Relaxed crystal structures

Gd2Mo2O7 (I41/a), relaxed in r2SCAN+U:
{"group": "I4_1/a", "origin": 2, "cell": {"a": 7.346, "c": 10.361}, "sites": [["Gd", "8c", 0, 0, 0], ["Mo", "8d", 0, 0, 0.5], ["O", "4a", 0, 0.25, 0.125], ["O", "8e", 0, 0.25, 0.4153], ["O", "16f", 0.2086, 0.0366, 0.6328]]}
